Relaxed point defects in Ag2In2SiS6 (Cc)

Each is one defect in a periodic cell, named by the atoms that it adds and removes. Nearby atoms may have rearranged, and its site needn't be the most stable one. Unless it was free, the lattice is the bulk crystal's, which may come from another functional.

One interstitial N atom (Ag12In12NS36Si6, charge -3), loosely relaxed in r2SCAN:
67
Lattice="4.0607 0 -11.5313 -12.2471 0 -0.0029 -6.1235 10.8132 -0.0015" pbc="T T T"
In -4.067 0.451 -11.46
Ag -2.132 4.15 -11.471
In -3.988 7.687 -11.462
Ag -8.074 7.787 -11.378
Ag -8.327 0.8 -11.301
In -10.039 4.372 -11.232
S -5.883 9.115 -10.759
S -5.974 1.847 -10.713
S -0.048 5.347 -10.712
S -3.887 5.582 -10.194
Ag -12.329 8.089 -10.226
S -9.942 9.165 -10.185
S 2.222 2.147 -10.001
Ag -6.367 5.148 -9.691
Ag -0.306 1.876 -9.526
S -9.616 5.862 -9.171
Si -5.919 1.65 -8.586
Si -5.741 8.929 -8.641
Si -11.716 5.285 -8.487
S -1.366 3.862 -8.085
S -3.742 8.744 -8.059
S -3.891 1.654 -7.965
In -2.74 6.113 -8.005
S -6.935 7.295 -8.015
In -9.148 10.075 -8.005
S -13.097 10.748 -8.013
S -12.712 7.143 -7.855
In -9.313 3.322 -7.841
S -6.767 3.445 -7.785
S -6.719 10.68 -7.849
N -10.922 4.504 -7.155
S -10.052 1.777 -5.877
In 0.088 3.35 -5.891
Ag -10.305 6.402 -5.891
S -10.005 8.975 -5.935
Ag -3.921 10.133 -5.853
S -3.894 5.495 -5.839
In -5.982 6.818 -5.769
In -12.152 10.286 -5.766
Ag -4.042 2.975 -5.632
S -7.958 5.469 -5.062
S -1.783 1.874 -4.974
S -14.039 8.874 -4.953
S -5.83 1.564 -4.387
S -5.813 8.914 -4.424
S -12.079 5.318 -4.231
Ag -8.355 2.054 -4.109
Ag -8.341 9.308 -4.041
Ag -2.335 5.558 -3.799
Si -1.707 1.975 -2.856
Si -7.835 5.557 -2.949
Si -13.973 9.113 -2.853
S -8.93 0.022 -2.269
In -11.127 4.163 -2.324
S -5.816 5.525 -2.329
S -8.906 7.244 -2.264
In -5.099 7.944 -2.26
In -5.064 0.654 -2.2
S -11.946 1.784 -2.222
S -8.663 3.754 -2.16
S -11.954 9.06 -2.23
S -2.627 0.173 -2.119
S -2.79 3.596 -2.064
S -14.921 7.412 -1.979
S -11.826 5.3 -0.286
S -5.954 9.032 -0.193
S -5.951 1.657 -0.116

One interstitial N atom (Ag12In12NS36Si6, charge -1), relaxed in r2SCAN:
67
Lattice="4.0607 0 -11.5313 -12.2471 0 -0.0029 -6.1235 10.8132 -0.0015" pbc="T T T"
In -4.022 0.427 -11.504
Ag -8.197 0.721 -11.507
In -10.124 4.106 -11.508
In -3.975 7.724 -11.461
Ag -8.117 7.872 -11.466
Ag -1.861 4.125 -10.95
S -5.941 1.827 -10.786
S -5.905 9.12 -10.757
S 0.314 5.533 -10.643
S -3.948 5.584 -10.259
S 2.271 2.01 -10.164
S -9.941 9.16 -10.153
Ag -0.172 1.3 -9.984
Ag -12.488 8.708 -9.732
Ag -6.37 5.207 -9.623
Si -5.938 1.612 -8.676
Si -5.75 8.905 -8.636
Si -11.721 5.391 -8.518
S -1.703 3.614 -8.28
S -13.218 10.766 -8.068
In -9.237 2.993 -7.998
S -9.698 5.477 -7.995
In -2.844 5.977 -8.03
S -6.993 7.304 -7.997
S -3.772 8.698 -8.027
In -9.085 10.109 -8.009
S -3.972 1.604 -7.944
S -6.775 3.389 -7.851
S -6.66 10.708 -7.855
N -0.074 3.946 -7.824
S -12.808 7.065 -7.775
S -9.996 1.919 -5.894
S -10.013 9.118 -5.921
Ag -4.006 10.192 -5.866
In -12.057 3.347 -5.789
S -3.927 5.507 -5.808
In -12.192 10.349 -5.815
Ag -4.129 3.014 -5.653
In -5.998 6.854 -5.742
Ag -10.048 6.607 -5.582
S -1.775 1.968 -5.098
S -14.089 8.957 -5.009
S -7.842 5.377 -4.934
S -5.889 1.624 -4.45
S -5.807 8.932 -4.38
S -11.915 5.372 -4.328
Ag -8.359 2.168 -3.987
Ag -2.196 5.761 -3.967
Ag -8.325 9.282 -4.005
Si -1.701 2.033 -2.978
Si -13.971 9.156 -2.907
Si -7.783 5.571 -2.82
S -8.942 0.043 -2.292
In -5.066 0.671 -2.318
S -11.943 1.948 -2.318
S -2.822 3.687 -2.277
S -8.923 7.267 -2.253
S -11.941 9.08 -2.305
S -2.611 0.26 -2.187
In -11.137 4.347 -2.209
In -5.059 7.922 -2.234
S -5.808 5.536 -2.092
S -8.719 3.811 -2.039
S -14.871 7.431 -2.033
S -5.958 1.709 -0.251
S -5.91 9.009 -0.153
S -12.026 5.343 -0.121

One interstitial N atom (Ag12In12NS36Si6, charge +1), loosely relaxed in r2SCAN:
67
Lattice="4.0607 0 -11.5313 -12.2471 0 -0.0029 -6.1235 10.8132 -0.0015" pbc="T T T"
In -3.96 0.444 -11.489
Ag -8.111 0.686 -11.473
In -4.006 7.662 -11.493
Ag -8.116 7.867 -11.491
In -10.045 4.027 -11.354
S -0.437 6.04 -11.159
S -5.88 1.848 -10.78
S -5.899 9.079 -10.78
N 0.555 5.093 -10.334
S -9.909 9.144 -10.165
S 2.341 1.889 -10.088
S -3.86 5.563 -10.129
Ag -12.415 8.491 -9.933
Ag -0.199 1.448 -9.781
Ag -6.342 5.064 -9.63
Si -5.755 1.612 -8.675
Si -5.77 8.878 -8.672
Si -11.831 5.129 -8.555
S -3.726 1.699 -8.083
S -6.877 7.182 -8.054
S -3.728 8.92 -8.095
S -12.915 10.672 -8.103
S -0.729 3.484 -7.966
S -9.805 5.248 -8.019
In -2.952 6.517 -7.996
In -9.111 10.099 -7.99
In -9.095 2.8 -7.925
S -12.729 6.938 -7.868
S -6.67 3.315 -7.761
S -6.674 10.609 -7.812
S -3.837 5.513 -5.903
S -9.952 9.086 -5.884
S -9.983 1.836 -5.829
Ag -4.064 3.001 -5.764
In -5.998 6.767 -5.752
Ag -10.186 6.573 -5.727
Ag -3.998 10.122 -5.729
In -12.108 10.343 -5.739
In 0.122 3.098 -5.618
S -7.954 5.373 -5.069
S -14.027 8.944 -5.02
S -1.88 1.818 -4.927
S -5.806 1.64 -4.412
S -11.927 5.242 -4.357
S -5.835 8.875 -4.434
Ag -2.19 5.688 -3.956
Ag -8.295 2.039 -3.934
Ag -8.326 9.37 -3.942
Si -7.856 5.546 -2.971
Si -13.917 9.149 -2.91
Si -1.725 1.978 -2.814
S -5.79 5.466 -2.458
S -8.918 0.011 -2.265
S -11.921 1.895 -2.291
S -8.912 7.239 -2.29
In -4.993 7.923 -2.316
S -11.896 9.111 -2.295
In -5.035 0.712 -2.235
In -11.172 4.301 -2.178
S -2.797 3.68 -2.121
S -8.705 3.808 -2.064
S -14.821 7.407 -2.059
S -2.607 0.218 -1.992
S -5.905 1.793 -0.152
Ag -6.413 4.348 -0.245
S -5.923 8.962 -0.232
S -12.002 5.338 -0.078

One interstitial N atom (Ag12In12NS36Si6, charge +3), loosely relaxed in r2SCAN:
67
Lattice="4.0607 0 -11.5313 -12.2471 0 -0.0029 -6.1235 10.8132 -0.0015" pbc="T T T"
Ag -7.855 1.331 -11.203
S -5.487 2.142 -10.807
S 0.083 5.536 -10.771
S -5.817 9.159 -10.805
S -9.965 9.04 -10.254
S 2.212 2.128 -10.216
S -3.848 5.628 -10.199
Ag -12.434 8.146 -10.173
Ag -0.246 1.589 -9.664
Ag -6.348 5.22 -9.721
N -7.341 0.557 -9.149
S -13.808 9.908 -8.94
Si -6.022 1.727 -8.803
Si -5.879 8.953 -8.706
Si -11.994 5.323 -8.648
S -9.961 5.458 -8.119
S -7.001 7.255 -8.093
In -9.291 3.061 -8.016
S -0.841 3.63 -8.007
In -3.055 6.478 -8.026
In -9.145 9.724 -8.007
S -6.83 3.422 -7.887
S -6.836 10.664 -7.867
S -12.88 7.088 -7.812
S -3.921 8.907 -7.843
S -4.565 0.978 -7.5
S -3.942 5.448 -5.981
S -9.997 2.007 -5.899
In -6.063 6.775 -5.781
S -9.826 8.861 -5.784
In 0.07 3.196 -5.69
Ag -3.925 2.964 -5.616
Ag -10.177 6.38 -5.647
Ag -4.088 10.358 -5.604
In -11.736 10.331 -5.273
S -13.976 9.227 -5.182
S -7.907 5.296 -5.06
S -1.753 1.709 -4.927
S -5.793 8.867 -4.466
S -12.029 5.274 -4.359
S -5.757 1.778 -4.249
Ag -2.308 5.653 -4.07
Ag -8.293 2.096 -3.963
Ag -8.225 9.312 -3.844
Si -7.815 5.53 -2.953
Si -13.941 9.224 -3.044
Si -1.719 1.951 -2.805
S -11.884 9.234 -2.471
In -4.993 7.857 -2.358
S -8.962 0.04 -2.302
S -2.879 3.639 -2.264
S -5.788 5.471 -2.349
S -8.956 7.213 -2.332
In -11.132 4.397 -2.222
S -14.787 7.436 -2.235
In -4.95 0.862 -2.101
S -11.948 1.95 -2.107
S -8.726 3.809 -2.08
S -2.571 0.198 -1.967
S -5.892 9.023 -0.345
S -12.028 5.45 -0.156
In -8.014 7.685 -0.072
Ag -12.07 8.002 -0.099
In -7.971 0.331 -0.04
S -5.926 1.759 -0.044
In -14.204 4.275 -0.034
Ag -6.209 4.262 -0.036

One interstitial N atom (Ag12In12NS36Si6, charge -2, atomic moments summing to 0.7 μB), loosely relaxed in r2SCAN:
67
Lattice="4.0607 0 -11.5313 -12.2471 0 -0.0029 -6.1235 10.8132 -0.0015" pbc="T T T"
In -4.067 0.512 -11.506
Ag -8.285 0.72 -11.392
Ag -2.114 4.193 -11.445
In -4.01 7.657 -11.431
Ag -8.17 7.805 -11.363
In -10.07 4.244 -11.329
S 0.031 5.317 -10.758
S -5.996 1.87 -10.734
S -5.922 9.073 -10.741
S -3.893 5.537 -10.158
S -9.973 9.272 -10.185
S 2.221 2.053 -10.078
Ag -12.476 8.691 -9.763
Ag -0.337 1.8 -9.576
Ag -6.385 5.165 -9.644
S -9.753 6.196 -9.038
Si -5.925 1.676 -8.617
Si -11.741 5.312 -8.599
Si -5.739 8.901 -8.626
S -1.264 3.842 -8.101
S -3.903 1.721 -7.991
In -2.815 6.148 -7.967
S -3.733 8.762 -8.049
In -9.131 10.153 -8.011
S -13.099 10.765 -8.003
S -6.874 7.248 -7.948
In -9.339 2.965 -7.843
S -6.859 3.422 -7.796
S -12.768 7.078 -7.808
S -6.685 10.669 -7.833
N -10.819 4.434 -7.386
Ag -9.851 6.34 -6.458
S -9.982 8.983 -5.973
In 0.123 3.408 -5.911
S -10.112 1.728 -5.806
S -3.864 5.457 -5.797
Ag -3.983 10.059 -5.769
In -5.955 6.775 -5.684
In -12.135 10.244 -5.744
Ag -4.056 2.944 -5.609
S -1.758 1.896 -5.013
S -7.928 5.399 -5.017
S -14.047 8.869 -4.955
S -5.854 1.551 -4.41
S -11.955 5.357 -4.326
S -5.825 8.869 -4.346
Ag -8.363 2.053 -4.041
Ag -8.365 9.284 -4.048
Ag -2.19 5.6 -3.824
Si -1.705 1.966 -2.897
Si -7.851 5.547 -2.899
Si -13.974 9.118 -2.852
S -8.967 0.01 -2.279
In -11.189 4.229 -2.309
S -5.827 5.486 -2.289
In -5.063 0.66 -2.223
S -11.948 1.827 -2.244
S -8.927 7.238 -2.24
In -5.085 7.893 -2.186
S -11.96 9.07 -2.212
S -2.628 0.173 -2.145
S -2.804 3.598 -2.14
S -8.733 3.77 -2.115
S -14.898 7.404 -1.978
S -5.945 1.696 -0.152
S -11.92 5.301 -0.209
S -5.955 8.974 -0.123

One interstitial N atom (Ag12In12NS36Si6, atomic moments summing to 0.7 μB), loosely relaxed in r2SCAN:
67
Lattice="4.0607 0 -11.5313 -12.2471 0 -0.0029 -6.1235 10.8132 -0.0015" pbc="T T T"
In -4.012 0.437 -11.502
Ag -8.18 0.726 -11.532
In -10.145 4.069 -11.497
In -3.988 7.741 -11.531
Ag -8.15 7.848 -11.491
Ag -1.966 4.165 -11.015
S -5.933 1.846 -10.8
S -5.933 9.097 -10.76
S 0.249 5.453 -10.617
S 2.289 1.981 -10.152
S -3.931 5.637 -10.242
S -9.944 9.154 -10.168
Ag -0.101 1.07 -10.106
Ag -6.365 5.193 -9.682
Ag -12.48 8.781 -9.746
Si -5.916 1.626 -8.692
Si -5.78 8.901 -8.637
Si -11.746 5.422 -8.5
S -1.77 3.716 -8.175
In -2.927 6.314 -8.053
S -13.206 10.8 -8.052
S -3.936 1.584 -7.998
In -9.155 2.935 -8
S -9.729 5.412 -7.97
S -6.977 7.274 -7.995
S -3.774 8.819 -8.043
In -9.091 10.064 -8.012
S -6.724 3.416 -7.855
S -12.794 7.118 -7.781
S -6.674 10.694 -7.85
N -0.223 4.007 -7.731
S -9.967 1.864 -5.917
S -3.877 5.551 -5.855
S -10.013 9.108 -5.917
Ag -4.065 3.053 -5.776
In -12.168 10.385 -5.795
In -12.022 3.232 -5.708
In -6.009 6.823 -5.726
Ag -4.018 10.132 -5.736
Ag -10.032 6.598 -5.581
S -1.793 1.913 -5.09
S -14.05 8.961 -5.004
S -7.826 5.333 -4.929
S -5.845 1.677 -4.463
S -11.902 5.326 -4.359
S -5.828 8.895 -4.361
Ag -8.332 2.137 -3.982
Ag -2.174 5.752 -3.97
Ag -8.343 9.296 -4
Si -1.709 2.012 -2.964
Si -13.951 9.165 -2.898
Si -7.795 5.55 -2.814
S -8.937 0.045 -2.289
In -5.066 0.728 -2.317
S -11.936 1.936 -2.347
S -2.826 3.679 -2.281
S -8.955 7.247 -2.286
S -11.925 9.127 -2.288
S -2.621 0.251 -2.159
In -11.142 4.339 -2.203
In -5.036 7.909 -2.213
S -8.726 3.796 -2.026
S -5.831 5.528 -2.047
S -14.846 7.429 -2.032
S -5.935 1.729 -0.2
S -5.914 9.016 -0.159
S -12.056 5.331 -0.121

One interstitial N atom (Ag12In12NS36Si6, charge +2, atomic moments summing to 0.7 μB), loosely relaxed in r2SCAN:
67
Lattice="4.0607 0 -11.5313 -12.2471 0 -0.0029 -6.1235 10.8132 -0.0015" pbc="T T T"
In -3.906 0.36 -11.519
Ag -7.788 1.235 -11.41
S 0.08 5.518 -10.784
S -5.835 9.153 -10.784
S -5.409 2.208 -10.742
S 2.26 2.086 -10.236
S -3.833 5.662 -10.223
S -9.983 9.04 -10.235
Ag -12.464 8.214 -10.122
Ag -0.172 1.574 -9.655
Ag -6.344 5.238 -9.744
N -7.284 0.595 -9.097
Si -6.007 1.748 -8.786
S -13.705 9.939 -8.764
Si -12.019 5.286 -8.666
Si -5.888 8.939 -8.684
In -9.266 3.016 -8.06
S -9.988 5.409 -8.108
S -7.042 7.254 -8.092
S -0.899 3.617 -8.027
In -3.065 6.49 -8.031
In -9.147 9.709 -7.991
S -6.81 3.444 -7.856
S -6.854 10.657 -7.868
S -12.879 7.054 -7.83
S -3.962 8.871 -7.79
S -4.537 0.984 -7.475
S -3.969 5.457 -5.99
S -10.023 1.999 -5.933
In -6.07 6.818 -5.788
S -9.865 8.847 -5.78
In 0.035 3.179 -5.719
Ag -10.176 6.348 -5.652
Ag -3.974 3.009 -5.57
Ag -4.083 10.358 -5.566
In -11.758 10.39 -5.4
S -13.965 9.25 -5.152
S -1.815 1.709 -4.976
S -7.901 5.336 -5.036
S -12.06 5.269 -4.392
S -5.806 8.896 -4.45
S -5.776 1.756 -4.223
Ag -2.326 5.691 -4.098
Ag -8.326 2.082 -4.008
Ag -8.244 9.33 -3.856
Si -13.92 9.235 -3.011
Si -1.704 1.944 -2.859
Si -7.819 5.557 -2.928
S -11.878 9.186 -2.421
S -8.932 0.049 -2.26
S -11.9 1.925 -2.297
S -2.831 3.646 -2.292
In -11.163 4.37 -2.255
S -5.796 5.504 -2.307
S -8.952 7.238 -2.307
In -4.999 7.897 -2.334
S -14.8 7.445 -2.238
In -4.955 0.792 -2.104
S -8.743 3.813 -2.117
S -2.552 0.202 -1.982
S -5.884 9.079 -0.33
S -12.04 5.407 -0.173
In -8.001 7.743 -0.056
Ag -12.077 7.976 -0.072
S -5.88 1.718 -0.035
In -14.214 4.21 -0.019
Ag -6.213 4.218 -0.017
